Relaxed point defects in GeZn3N2O2 (Pmc21)

Each is one defect in a periodic cell, named by the atoms that it adds and removes. Nearby atoms may have rearranged, and its site needn't be the most stable one. Unless it was free, the lattice is the bulk crystal's, which may come from another functional.

One interstitial O atom (Ge12N24O25Zn36, charge -2), relaxed in r2SCAN:
97
Lattice="0 0 -10.4063 9.434 0 -5.2032 0 -11.2879 0" pbc="T T T"
N 6.29 -0.839 -13.777
O 7.843 -3.735 -13.665
N 7.855 -9.512 -13.554
O 6.29 -6.621 -13.632
O 9.405 -6.586 -13.516
Ge 6.292 -10.45 -12.966
Zn 6.296 -4.742 -13.01
Zn 7.869 -1.87 -13.041
Zn 4.745 -7.603 -12.934
Zn 7.832 -7.606 -12.935
Zn 9.353 -4.706 -12.921
N 6.294 -10.588 -11.112
N 3.112 -10.439 -11.147
O 6.297 -4.88 -11.098
N 4.604 -1.776 -11.077
N 7.973 -1.77 -11.078
O 1.569 -7.553 -10.954
O 4.709 -7.623 -10.959
O 7.876 -7.625 -10.96
O 9.411 -4.723 -10.95
N 1.542 -1.797 -10.984
O 3.176 -4.723 -10.949
Zn 4.757 -9.518 -10.396
Zn 7.832 -9.517 -10.391
Zn 1.559 -9.433 -10.395
Ge 3.124 -0.887 -10.444
Zn 0.001 -6.586 -10.278
Zn 3.167 -6.579 -10.337
Zn 6.294 -6.633 -10.34
Zn 9.415 -6.578 -10.341
Zn 1.623 -3.695 -10.317
Zn 4.771 -3.735 -10.292
Zn 7.82 -3.73 -10.295
Ge 6.288 -1.139 -10.308
O 6.295 -2.814 -9.465
N 0.01 -0.819 -8.568
N 3.156 -0.817 -8.565
N 9.417 -0.817 -8.564
N 6.286 -0.652 -8.471
N 1.566 -9.497 -8.375
N 4.696 -9.421 -8.365
N 7.884 -9.419 -8.362
O 3.079 -6.607 -8.368
O 6.289 -6.528 -8.365
O 1.488 -3.721 -8.348
O 4.488 -3.849 -8.184
O 8.092 -3.848 -8.182
Zn 6.291 -4.57 -7.857
Zn 4.777 -1.905 -7.879
Zn 7.798 -1.905 -7.877
Ge 0.001 -10.405 -7.808
Ge 3.158 -10.388 -7.825
Ge 9.419 -10.388 -7.823
Ge 6.291 -10.28 -7.782
Zn 4.703 -7.515 -7.758
Zn 7.875 -7.514 -7.763
Zn 1.588 -1.842 -7.805
Zn 1.537 -7.612 -7.73
Zn 2.962 -4.798 -7.636
N 3.158 -10.452 -5.953
N 9.419 -10.452 -5.952
N 0.035 -10.442 -5.944
N 6.289 -10.408 -5.91
O 1.578 -7.555 -5.754
O 4.701 -7.544 -5.77
O 7.878 -7.547 -5.774
O 6.292 -4.705 -5.82
N 1.605 -1.794 -5.779
N 4.728 -1.777 -5.806
N 7.851 -1.777 -5.804
O 3.083 -4.739 -5.673
Zn 7.879 -3.707 -5.251
Zn 1.585 -9.433 -5.19
Zn 4.715 -9.417 -5.169
Zn 7.861 -9.417 -5.167
Zn 6.292 -6.543 -5.195
Zn 4.707 -3.706 -5.248
Ge 0.021 -0.887 -5.24
Ge 3.166 -0.89 -5.23
Ge 6.289 -0.873 -5.239
Ge 9.416 -0.891 -5.23
Zn 3.138 -6.582 -5.075
Zn 1.526 -3.691 -5.112
N 3.133 -0.818 -3.365
O 4.745 -3.735 -3.255
N 1.578 -9.497 -3.17
O 0.063 -6.605 -3.169
N 4.727 -9.511 -3.149
O 3.168 -6.586 -3.108
O 1.66 -3.72 -3.143
Ge 3.145 -10.403 -2.605
Zn 4.711 -1.867 -2.633
Zn 1.554 -1.839 -2.605
Zn 1.598 -7.611 -2.523
Zn 3.232 -4.705 -2.513
Zn 0.183 -4.799 -2.435
O 0.066 -4.743 -0.472

One interstitial O atom (Ge12N24O25Zn36, charge -1, atomic moments summing to 0.9 μB), loosely relaxed in r2SCAN:
97
Lattice="0 0 -10.4063 9.434 0 -5.2032 0 -11.2879 0" pbc="T T T"
N 6.288 -0.848 -13.755
O 6.289 -6.631 -13.638
O 7.843 -3.741 -13.634
N 7.853 -9.512 -13.55
O 9.414 -6.581 -13.533
Ge 6.289 -10.442 -12.971
Zn 6.29 -4.767 -13.011
Zn 7.872 -1.875 -13.029
Zn 4.734 -7.598 -12.943
Zn 7.84 -7.602 -12.945
Zn 9.379 -4.713 -12.935
N 6.29 -10.566 -11.113
N 3.113 -10.445 -11.137
O 6.292 -4.906 -11.096
O 4.701 -7.622 -10.967
O 7.881 -7.625 -10.967
O 1.57 -7.544 -10.965
O 3.166 -4.71 -10.956
O 9.414 -4.714 -10.957
N 1.538 -1.791 -10.966
N 4.604 -1.766 -11.045
N 7.978 -1.765 -11.048
Zn 4.741 -9.504 -10.387
Zn 7.839 -9.506 -10.384
Zn 1.559 -9.418 -10.391
Ge 3.106 -0.879 -10.414
Zn 6.293 -6.659 -10.343
Zn 0 -6.577 -10.298
Zn 3.164 -6.579 -10.345
Zn 9.418 -6.583 -10.346
Zn 4.745 -3.76 -10.342
Zn 7.839 -3.755 -10.344
Zn 1.595 -3.693 -10.324
Ge 6.292 -1.074 -10.334
O 6.289 -2.846 -9.65
N 0.01 -0.821 -8.544
N 3.151 -0.816 -8.54
N 9.431 -0.815 -8.541
N 6.29 -0.722 -8.472
N 1.569 -9.494 -8.369
N 4.709 -9.444 -8.359
N 7.873 -9.443 -8.356
O 3.103 -6.592 -8.376
O 6.292 -6.542 -8.368
O 1.516 -3.724 -8.351
O 4.554 -3.809 -8.256
O 8.027 -3.8 -8.259
Ge 0.001 -10.398 -7.8
Ge 3.156 -10.382 -7.811
Ge 9.426 -10.382 -7.809
Ge 6.291 -10.325 -7.782
Zn 4.709 -7.534 -7.763
Zn 7.872 -7.533 -7.761
Zn 6.293 -4.626 -7.82
Zn 4.748 -1.884 -7.831
Zn 7.835 -1.876 -7.825
Zn 1.586 -1.846 -7.788
Zn 1.552 -7.6 -7.743
Zn 3.021 -4.777 -7.67
N 3.155 -10.451 -5.94
N 9.422 -10.45 -5.938
N 0.033 -10.445 -5.934
N 6.289 -10.425 -5.911
O 4.703 -7.551 -5.779
O 7.881 -7.554 -5.777
O 1.58 -7.545 -5.765
O 6.293 -4.71 -5.812
N 1.61 -1.791 -5.765
N 4.727 -1.784 -5.781
N 7.854 -1.781 -5.778
O 3.106 -4.729 -5.707
Zn 1.585 -9.419 -5.186
Zn 4.718 -9.418 -5.168
Zn 7.857 -9.419 -5.164
Zn 6.293 -6.563 -5.197
Zn 4.716 -3.709 -5.212
Zn 7.869 -3.706 -5.212
Ge 0.042 -0.879 -5.211
Ge 3.168 -0.884 -5.208
Ge 6.289 -0.877 -5.217
Ge 9.415 -0.883 -5.207
Zn 3.146 -6.577 -5.094
Zn 1.548 -3.692 -5.124
N 3.138 -0.819 -3.342
N 1.578 -9.492 -3.164
O 0.043 -6.59 -3.174
O 1.626 -3.72 -3.151
O 4.735 -3.74 -3.226
N 4.727 -9.509 -3.147
O 3.161 -6.578 -3.125
Ge 3.146 -10.396 -2.597
Zn 4.707 -1.874 -2.618
Zn 1.566 -1.843 -2.584
Zn 1.591 -7.597 -2.536
Zn 0.123 -4.774 -2.471
Zn 3.194 -4.708 -2.528
O 0.041 -4.73 -0.508

One interstitial N atom (Ge12N25O24Zn36, charge +1), loosely relaxed in r2SCAN:
97
Lattice="0 0 -10.4063 9.434 0 -5.2032 0 -11.2879 0" pbc="T T T"
Ge 9.433 -0.898 -15.575
N 6.286 -0.837 -13.788
N 9.425 -0.823 -13.707
N 7.856 -9.473 -13.565
O 6.293 -6.551 -13.559
O 7.859 -3.738 -13.58
Ge 6.29 -10.4 -13.142
Ge 9.415 -10.392 -12.989
Zn 4.716 -7.542 -12.984
Zn 7.866 -7.546 -12.984
Zn 7.857 -1.874 -13.013
Zn 6.288 -4.703 -12.924
N 6.285 -10.763 -11.187
N 9.394 -10.452 -11.114
N 3.181 -10.449 -11.112
O 1.565 -7.584 -10.959
O 4.656 -7.411 -11.007
O 7.924 -7.412 -11.008
O 3.081 -4.692 -10.989
O 6.284 -4.692 -10.955
N 4.668 -1.873 -10.978
N 7.905 -1.87 -10.978
N 1.575 -1.772 -10.948
Zn 1.536 -9.447 -10.359
Ge 3.148 -0.889 -10.376
Ge 9.43 -0.892 -10.377
N 6.288 -9.854 -10.315
Zn 0.001 -6.567 -10.333
Zn 6.292 -6.557 -10.343
Zn 3.057 -6.497 -10.31
Zn 4.662 -3.784 -10.337
Zn 7.904 -3.783 -10.341
Zn 1.539 -3.68 -10.343
Ge 6.286 -1.2 -10.34
Zn 4.377 -9.125 -10.239
Zn 8.197 -9.129 -10.246
N 6.287 -0.889 -8.527
N 3.149 -0.817 -8.514
N 9.431 -0.818 -8.516
O 0.019 -6.566 -8.37
O 6.291 -6.578 -8.37
O 1.575 -3.707 -8.368
O 4.707 -3.737 -8.367
O 7.87 -3.736 -8.372
N 1.552 -9.5 -8.334
N 4.638 -9.441 -8.3
N 7.947 -9.438 -8.303
O 3.133 -6.562 -8.348
Ge 6.293 -10.37 -7.994
Ge 3.116 -10.4 -7.753
Zn 0.007 -4.711 -7.754
Zn 4.689 -1.872 -7.754
Zn 7.888 -1.871 -7.76
Zn 1.572 -1.847 -7.765
Zn 1.569 -7.583 -7.739
Zn 4.714 -7.525 -7.689
Zn 7.869 -7.525 -7.696
Zn 3.127 -4.705 -7.714
Zn 6.291 -4.711 -7.742
N 6.291 -10.473 -6.048
N 3.144 -10.467 -5.893
O 1.581 -7.588 -5.758
O 0.054 -4.691 -5.788
O 3.148 -4.715 -5.751
O 6.291 -4.708 -5.776
O 9.428 -4.715 -5.755
N 4.705 -1.803 -5.751
N 7.875 -1.802 -5.756
O 7.857 -7.553 -5.732
O 4.726 -7.548 -5.727
N 1.571 -1.772 -5.745
Ge 6.29 -0.885 -5.269
Zn 1.602 -9.45 -5.154
Zn 4.755 -9.443 -5.236
Zn 7.83 -9.446 -5.239
Ge 3.147 -0.896 -5.172
Zn 3.138 -6.569 -5.128
Zn 0.088 -6.498 -5.115
Zn 6.295 -6.544 -5.117
Zn 1.597 -3.681 -5.144
Zn 4.724 -3.715 -5.147
Zn 7.854 -3.711 -5.149
N 3.15 -0.819 -3.304
N 4.725 -9.471 -3.159
O 0.015 -6.562 -3.151
O 3.128 -6.565 -3.164
O 1.567 -3.706 -3.169
O 4.716 -3.738 -3.172
N 1.593 -9.498 -3.131
Ge 0.032 -10.401 -2.552
Ge 3.164 -10.39 -2.581
Zn 4.713 -1.872 -2.605
Zn 1.576 -1.847 -2.562
Zn 1.579 -7.581 -2.535
Zn 0.014 -4.706 -2.515
Zn 3.132 -4.709 -2.549
N 0.003 -10.474 -0.693

One interstitial N atom (Ge12N25O24Zn36, charge +3), loosely relaxed in r2SCAN:
97
Lattice="0 0 -10.4063 9.434 0 -5.2032 0 -11.2879 0" pbc="T T T"
N 6.291 -0.807 -13.742
N 7.885 -9.463 -13.568
O 6.288 -6.577 -13.602
O 7.857 -3.746 -13.569
Ge 6.291 -10.328 -13.09
Zn 7.897 -1.882 -13.078
Zn 4.714 -7.542 -12.962
Zn 7.861 -7.54 -12.961
Zn 6.294 -4.749 -12.936
N 6.293 -10.436 -11.207
N 3.162 -10.464 -11.117
N 9.422 -10.464 -11.117
O 1.559 -7.571 -11.003
O 4.719 -7.561 -10.987
O 7.86 -7.563 -10.986
O 3.129 -4.716 -10.985
O 6.291 -4.726 -10.973
N 1.581 -1.793 -10.955
N 4.705 -1.83 -10.989
N 7.877 -1.829 -10.991
Ge 6.291 -0.924 -10.853
Zn 1.585 -9.418 -10.388
Zn 4.72 -9.413 -10.416
Zn 7.865 -9.415 -10.412
Zn 3.128 -6.578 -10.394
Zn 6.29 -6.582 -10.358
Zn 4.712 -3.76 -10.383
Zn 7.87 -3.76 -10.389
Zn 1.572 -3.719 -10.353
Ge 0.033 -0.872 -10.369
Ge 3.145 -0.889 -10.397
Zn 0.002 -6.577 -10.349
N 6.288 -0.701 -8.694
N 0.009 -0.805 -8.515
N 3.183 -0.844 -8.524
N 9.397 -0.842 -8.528
N 1.582 -9.514 -8.366
N 4.705 -9.486 -8.378
N 7.874 -9.483 -8.375
O 0.001 -6.565 -8.387
O 3.101 -6.623 -8.424
O 6.285 -6.615 -8.386
O 4.674 -3.851 -8.4
O 7.906 -3.851 -8.405
O 1.579 -3.712 -8.374
N 6.29 -1.65 -8.027
Ge 0.006 -10.379 -7.781
Ge 3.131 -10.412 -7.779
Zn 1.539 -7.601 -7.767
Zn 4.67 -7.511 -7.766
Zn 7.899 -7.509 -7.766
Zn 1.523 -1.857 -7.772
Zn 3.06 -4.825 -7.746
Zn 6.292 -4.768 -7.742
Zn 0.009 -4.724 -7.744
Ge 6.29 -10.011 -7.633
Zn 4.249 -2.198 -7.588
Zn 8.332 -2.197 -7.596
N 3.145 -10.465 -5.923
N 6.291 -10.445 -5.874
O 1.584 -7.57 -5.797
O 4.716 -7.567 -5.806
O 7.86 -7.568 -5.805
O 0.022 -4.715 -5.782
O 3.147 -4.717 -5.788
O 6.288 -4.72 -5.786
N 1.571 -1.793 -5.749
N 4.691 -1.816 -5.704
N 7.896 -1.814 -5.711
Zn 1.564 -9.417 -5.186
Zn 4.655 -9.401 -5.153
Zn 7.927 -9.402 -5.152
Zn 0.013 -6.576 -5.189
Zn 6.287 -6.585 -5.154
Zn 1.581 -3.719 -5.151
Ge 0.005 -0.89 -5.199
Ge 3.119 -0.873 -5.165
Ge 6.294 -0.919 -5.208
Zn 3.136 -6.576 -5.147
Zn 4.718 -3.777 -5.112
Zn 7.859 -3.774 -5.121
N 3.141 -0.809 -3.31
N 1.566 -9.516 -3.164
N 4.696 -9.464 -3.163
O 0.036 -6.622 -3.22
O 3.141 -6.568 -3.185
O 4.722 -3.751 -3.154
O 1.568 -3.711 -3.171
Zn 4.688 -1.886 -2.672
Ge 0.019 -10.411 -2.577
Ge 3.143 -10.38 -2.578
Zn 1.598 -7.603 -2.569
Zn 1.623 -1.855 -2.572
Zn 0.085 -4.824 -2.544
Zn 3.132 -4.728 -2.541
N 0.004 -10.464 -0.722
O 0.002 -4.716 -0.585

One interstitial N atom (Ge12N25O24Zn36, charge -1), loosely relaxed in r2SCAN:
97
Lattice="0 0 -10.4063 9.434 0 -5.2032 0 -11.2879 0" pbc="T T T"
Zn 9.43 -6.544 -15.481
O 7.82 -3.745 -13.669
N 6.326 -0.826 -13.741
N 7.871 -9.472 -13.543
O 6.29 -6.577 -13.545
O 9.419 -6.53 -13.514
Zn 7.945 -1.844 -13.115
Ge 6.317 -10.412 -12.981
Zn 4.747 -1.823 -12.955
Zn 4.719 -7.567 -12.934
Zn 7.859 -7.566 -12.918
Zn 6.289 -4.701 -12.937
Zn 9.369 -4.642 -12.887
N 8.479 -1.919 -11.29
N 6.302 -10.516 -11.113
N 3.123 -10.436 -11.118
O 4.658 -7.601 -10.959
O 6.16 -4.878 -10.987
O 3.108 -4.687 -10.951
N 1.523 -1.789 -10.999
O 7.855 -7.603 -10.939
O 1.56 -7.522 -10.947
O 9.403 -4.776 -10.918
N 4.551 -1.784 -10.945
Zn 4.719 -9.462 -10.367
Zn 7.887 -9.499 -10.384
Zn 1.568 -9.399 -10.385
Zn 4.72 -3.693 -10.366
N 7.372 -2.158 -10.397
Ge 3.044 -0.869 -10.39
Zn 6.249 -6.686 -10.301
Zn 3.138 -6.533 -10.325
Zn 1.549 -3.678 -10.32
Ge 6.091 -0.91 -10.296
Zn 7.741 -4.031 -10.185
N 0.058 -0.746 -8.615
N 3.117 -0.773 -8.527
N 7.857 -9.472 -8.363
N 1.594 -9.426 -8.365
O 3.139 -6.51 -8.353
O 4.7 -3.697 -8.368
N 6.158 -0.733 -8.429
N 4.711 -9.425 -8.345
O 6.276 -6.585 -8.335
O 1.536 -3.689 -8.34
O 7.866 -3.87 -8.2
Zn 7.822 -1.88 -8.081
Ge 0.031 -10.354 -7.812
Ge 3.152 -10.348 -7.789
Zn 1.562 -1.808 -7.77
Ge 6.273 -10.329 -7.747
Zn 7.864 -7.568 -7.731
Zn 1.574 -7.526 -7.742
Zn 4.678 -7.536 -7.712
Zn 3.117 -4.66 -7.713
Zn 6.215 -4.733 -7.682
Zn 4.658 -1.833 -7.739
N 0.096 -10.375 -5.946
N 3.209 -10.414 -5.92
N 6.313 -10.407 -5.883
N 7.875 -1.764 -5.853
O 1.619 -7.517 -5.764
N 1.784 -1.744 -5.768
O 4.714 -7.517 -5.734
O 7.874 -7.533 -5.748
O 3.114 -4.66 -5.742
O 6.238 -4.714 -5.721
N 4.792 -1.78 -5.731
Ge 9.418 -0.86 -5.265
Ge 0.217 -0.832 -5.256
Zn 1.648 -9.379 -5.175
Zn 7.892 -9.404 -5.163
Zn 7.845 -3.68 -5.249
Zn 1.49 -3.64 -5.18
Ge 6.349 -0.871 -5.218
Ge 3.272 -0.842 -5.174
Zn 4.75 -9.388 -5.14
Zn 0.008 -6.628 -5.115
Zn 6.304 -6.558 -5.101
Zn 3.152 -6.503 -5.101
Zn 4.693 -3.68 -5.105
N 0.032 -0.784 -3.389
N 3.182 -0.79 -3.309
N 1.596 -9.465 -3.157
O 1.561 -3.707 -3.187
N 4.744 -9.484 -3.122
O 0.018 -6.603 -3.145
O 3.154 -6.544 -3.131
O 4.705 -3.701 -3.13
Ge 0.005 -10.373 -2.626
Ge 3.159 -10.371 -2.575
Zn 1.579 -1.827 -2.614
Zn 1.595 -7.572 -2.516
Zn 0.061 -4.758 -2.486
Zn 3.127 -4.678 -2.513
N 0.009 -10.419 -0.762
O 0.011 -4.714 -0.523

One interstitial N atom (Ge12N25O24Zn36, charge -3), loosely relaxed in r2SCAN:
97
Lattice="0 0 -10.4063 9.434 0 -5.2032 0 -11.2879 0" pbc="T T T"
N 6.289 -0.822 -13.806
O 6.291 -6.616 -13.657
O 7.836 -3.715 -13.715
N 7.857 -9.502 -13.559
O 9.399 -6.581 -13.489
Zn 6.293 -4.718 -13.059
Zn 7.857 -1.862 -13.054
Ge 6.291 -10.446 -12.97
Ge 9.43 -10.404 -13.013
Zn 4.764 -7.599 -12.927
Zn 7.817 -7.6 -12.93
Zn 9.305 -4.687 -12.909
O 6.295 -4.88 -11.16
N 6.294 -10.582 -11.124
N 3.118 -10.43 -11.149
N 4.601 -1.768 -11.106
N 7.977 -1.769 -11.103
O 4.718 -7.614 -10.957
O 7.872 -7.615 -10.959
N 1.54 -1.786 -10.986
O 1.576 -7.551 -10.946
O 3.204 -4.708 -10.938
O 9.378 -4.707 -10.939
Ge 3.135 -0.885 -10.453
Zn 4.771 -9.514 -10.39
Zn 7.816 -9.512 -10.384
Zn 1.564 -9.433 -10.395
Zn 3.177 -6.567 -10.338
Zn 6.296 -6.598 -10.343
Zn 9.409 -6.565 -10.339
Zn 1.652 -3.679 -10.297
Ge 6.291 -1.168 -10.263
Zn 0.015 -6.585 -10.249
Zn 4.799 -3.728 -10.224
Zn 7.777 -3.722 -10.225
N 6.282 -2.81 -9.299
N 0.007 -0.811 -8.579
N 3.17 -0.811 -8.571
N 9.402 -0.81 -8.569
N 6.289 -0.534 -8.475
N 1.564 -9.507 -8.379
N 4.677 -9.354 -8.36
N 7.904 -9.352 -8.356
O 3.033 -6.619 -8.375
O 6.291 -6.499 -8.369
O 1.44 -3.703 -8.336
O 4.381 -3.922 -8.09
O 8.196 -3.915 -8.102
Zn 6.289 -4.494 -7.899
Zn 4.836 -1.948 -7.93
Zn 7.741 -1.947 -7.923
Ge 3.174 -10.38 -7.834
Ge 9.406 -10.379 -7.832
Ge 6.291 -10.199 -7.782
Zn 4.69 -7.45 -7.758
Zn 7.891 -7.449 -7.76
Zn 1.596 -1.826 -7.806
Zn 1.522 -7.636 -7.718
Zn 2.852 -4.839 -7.593
N 3.156 -10.44 -5.962
N 9.423 -10.441 -5.96
N 0.029 -10.431 -5.946
N 6.29 -10.361 -5.907
O 4.695 -7.524 -5.768
O 7.888 -7.524 -5.768
O 6.294 -4.685 -5.841
N 1.602 -1.788 -5.779
N 4.728 -1.754 -5.829
N 7.847 -1.756 -5.828
O 1.574 -7.553 -5.745
O 3.036 -4.75 -5.632
Zn 4.683 -3.701 -5.323
Zn 7.902 -3.7 -5.315
Ge 6.287 -0.847 -5.272
Zn 1.581 -9.436 -5.191
Zn 4.706 -9.401 -5.169
Zn 7.873 -9.401 -5.169
Zn 6.292 -6.512 -5.22
Ge 0.008 -0.884 -5.247
Ge 3.166 -0.882 -5.244
Ge 9.41 -0.883 -5.243
Zn 1.493 -3.681 -5.086
Zn 3.132 -6.586 -5.045
N 3.13 -0.811 -3.377
O 4.75 -3.715 -3.312
N 1.581 -9.505 -3.174
N 4.724 -9.502 -3.153
O 0.112 -6.618 -3.174
O 3.182 -6.581 -3.081
O 1.708 -3.706 -3.126
Zn 4.717 -1.86 -2.652
Ge 3.15 -10.403 -2.608
Zn 1.542 -1.827 -2.607
Zn 1.623 -7.634 -2.513
Zn 3.283 -4.687 -2.501
Zn 0.286 -4.838 -2.395
O 0.11 -4.751 -0.434

One interstitial N atom (Ge12N25O24Zn36, charge +2, atomic moments summing to 0.8 μB), loosely relaxed in r2SCAN:
97
Lattice="0 0 -10.4063 9.434 0 -5.2032 0 -11.2879 0" pbc="T T T"
Ge 9.432 -0.904 -15.572
N 6.288 -0.862 -13.785
N 9.427 -0.827 -13.703
N 7.869 -9.467 -13.567
O 6.291 -6.56 -13.551
O 7.862 -3.734 -13.574
Ge 6.289 -10.391 -13.305
Ge 9.43 -10.397 -12.989
Zn 4.714 -7.538 -12.968
Zn 7.866 -7.539 -12.969
Zn 7.866 -1.878 -13.001
Zn 6.29 -4.705 -12.933
N 6.285 -10.716 -11.304
N 3.177 -10.451 -11.112
N 9.397 -10.455 -11.114
O 1.573 -7.58 -10.958
O 4.668 -7.439 -10.984
O 7.912 -7.442 -10.986
O 3.102 -4.68 -10.992
O 6.286 -4.684 -10.963
N 4.692 -1.826 -10.966
N 7.884 -1.828 -10.964
N 1.575 -1.776 -10.946
N 6.288 -9.734 -10.602
Zn 1.524 -9.439 -10.362
Ge 3.134 -0.885 -10.368
Zn 0.007 -6.565 -10.327
Zn 3.064 -6.485 -10.319
Zn 6.292 -6.537 -10.335
Zn 4.676 -3.769 -10.341
Zn 7.898 -3.773 -10.343
Zn 1.544 -3.69 -10.345
Ge 6.288 -1.192 -10.29
Zn 4.318 -9.128 -10.202
Zn 8.258 -9.132 -10.208
N 3.145 -0.824 -8.509
N 6.288 -0.835 -8.497
N 9.432 -0.824 -8.51
O 0.018 -6.572 -8.363
O 3.142 -6.572 -8.358
O 6.291 -6.575 -8.37
O 1.58 -3.72 -8.373
O 4.716 -3.728 -8.375
O 7.862 -3.729 -8.378
N 1.566 -9.5 -8.338
N 4.685 -9.467 -8.295
N 7.896 -9.467 -8.297
Ge 3.121 -10.409 -7.755
Ge 6.291 -10.374 -7.813
Zn 0.01 -4.714 -7.757
Zn 1.569 -1.868 -7.763
Zn 4.678 -1.878 -7.751
Zn 7.898 -1.879 -7.756
Zn 1.575 -7.579 -7.738
Zn 4.719 -7.522 -7.695
Zn 7.863 -7.522 -7.699
Zn 3.137 -4.712 -7.723
Zn 6.29 -4.711 -7.734
N 3.145 -10.476 -5.898
N 6.29 -10.481 -5.942
N 9.431 -10.478 -5.899
O 1.574 -7.586 -5.757
O 0.04 -4.683 -5.789
O 3.142 -4.722 -5.76
O 6.291 -4.717 -5.772
N 4.702 -1.82 -5.752
N 7.878 -1.819 -5.755
O 4.722 -7.542 -5.736
O 7.859 -7.546 -5.739
N 1.572 -1.775 -5.743
Ge 6.29 -0.939 -5.254
Zn 1.61 -9.445 -5.158
Zn 4.71 -9.414 -5.233
Zn 7.867 -9.416 -5.228
Ge 0.01 -0.888 -5.166
Ge 3.149 -0.904 -5.166
Zn 3.132 -6.567 -5.123
Zn 0.082 -6.489 -5.123
Zn 6.294 -6.549 -5.109
Zn 1.596 -3.689 -5.147
Zn 4.718 -3.739 -5.143
Zn 7.859 -3.736 -5.142
N 3.151 -0.825 -3.297
N 4.709 -9.467 -3.164
O 0.006 -6.571 -3.16
O 3.129 -6.572 -3.159
O 1.562 -3.718 -3.174
O 4.715 -3.737 -3.167
N 1.578 -9.499 -3.134
Ge 0.024 -10.41 -2.552
Ge 3.149 -10.395 -2.582
Zn 3.129 -4.713 -2.554
Zn 1.576 -1.866 -2.561
Zn 4.709 -1.88 -2.597
Zn 1.574 -7.577 -2.534
Zn 0.006 -4.712 -2.522
O 0.001 -4.721 -0.559

One interstitial N atom (Ge12N25O24Zn36, charge -2, atomic moments summing to 0.8 μB), loosely relaxed in r2SCAN:
97
Lattice="0 0 -10.4063 9.434 0 -5.2032 0 -11.2879 0" pbc="T T T"
N 6.286 -0.837 -13.773
O 6.289 -6.621 -13.659
O 7.834 -3.723 -13.687
N 7.857 -9.508 -13.545
O 9.401 -6.582 -13.516
Zn 6.292 -4.741 -13.051
Ge 6.291 -10.446 -12.964
Zn 7.863 -1.869 -13.03
Zn 4.753 -7.6 -12.936
Zn 7.824 -7.6 -12.936
Zn 9.326 -4.704 -12.925
N 6.295 -10.59 -11.111
N 3.124 -10.443 -11.138
O 6.291 -4.893 -11.144
N 4.605 -1.796 -11.051
N 7.974 -1.792 -11.055
O 1.569 -7.55 -10.954
O 4.713 -7.62 -10.962
O 7.875 -7.621 -10.962
O 3.179 -4.723 -10.959
O 9.402 -4.721 -10.957
N 1.54 -1.792 -10.979
Zn 4.766 -9.512 -10.383
Zn 7.825 -9.511 -10.378
Zn 1.569 -9.429 -10.39
Ge 3.123 -0.889 -10.431
Zn 0.003 -6.58 -10.278
Zn 3.169 -6.579 -10.345
Zn 6.295 -6.627 -10.343
Zn 9.414 -6.577 -10.343
Zn 4.778 -3.757 -10.292
Zn 7.799 -3.75 -10.299
Zn 1.627 -3.692 -10.321
Ge 6.291 -1.132 -10.274
N 6.286 -2.841 -9.35
N 0.004 -0.815 -8.559
N 3.161 -0.802 -8.554
N 9.417 -0.798 -8.555
N 6.29 -0.585 -8.454
N 1.566 -9.495 -8.37
N 4.689 -9.375 -8.354
O 3.062 -6.596 -8.377
O 6.293 -6.484 -8.37
O 1.45 -3.705 -8.355
N 7.895 -9.374 -8.35
O 4.414 -3.836 -8.214
O 8.163 -3.824 -8.223
Zn 6.293 -4.508 -7.889
Zn 4.802 -1.892 -7.874
Zn 7.781 -1.885 -7.871
Ge 0.001 -10.401 -7.799
Ge 3.167 -10.371 -7.816
Ge 9.418 -10.369 -7.813
Ge 6.292 -10.223 -7.767
Zn 4.703 -7.464 -7.76
Zn 7.881 -7.465 -7.758
Zn 1.592 -1.831 -7.8
Zn 1.533 -7.611 -7.729
Zn 2.905 -4.796 -7.645
N 0.028 -10.443 -5.934
N 3.157 -10.441 -5.945
N 6.291 -10.379 -5.896
N 9.425 -10.443 -5.942
O 6.291 -4.678 -5.86
O 1.577 -7.552 -5.754
O 4.701 -7.529 -5.774
O 7.877 -7.534 -5.772
N 1.607 -1.793 -5.774
N 4.73 -1.762 -5.802
N 7.849 -1.761 -5.802
O 3.08 -4.737 -5.687
Zn 4.701 -3.695 -5.265
Zn 7.883 -3.696 -5.272
Zn 1.581 -9.429 -5.186
Zn 4.711 -9.401 -5.161
Zn 7.871 -9.406 -5.156
Zn 6.29 -6.515 -5.221
Ge 0.024 -0.889 -5.228
Ge 3.164 -0.881 -5.226
Ge 6.289 -0.852 -5.239
Ge 9.416 -0.882 -5.224
Zn 3.136 -6.578 -5.076
Zn 1.523 -3.692 -5.115
N 3.138 -0.813 -3.358
O 4.745 -3.725 -3.273
N 1.582 -9.491 -3.165
O 0.08 -6.59 -3.174
N 4.726 -9.508 -3.143
O 3.173 -6.585 -3.11
O 1.689 -3.703 -3.149
Ge 3.147 -10.399 -2.597
Zn 4.71 -1.869 -2.619
Zn 1.551 -1.827 -2.6
Zn 1.603 -7.608 -2.522
Zn 3.246 -4.705 -2.521
Zn 0.228 -4.791 -2.442
O 0.069 -4.74 -0.485
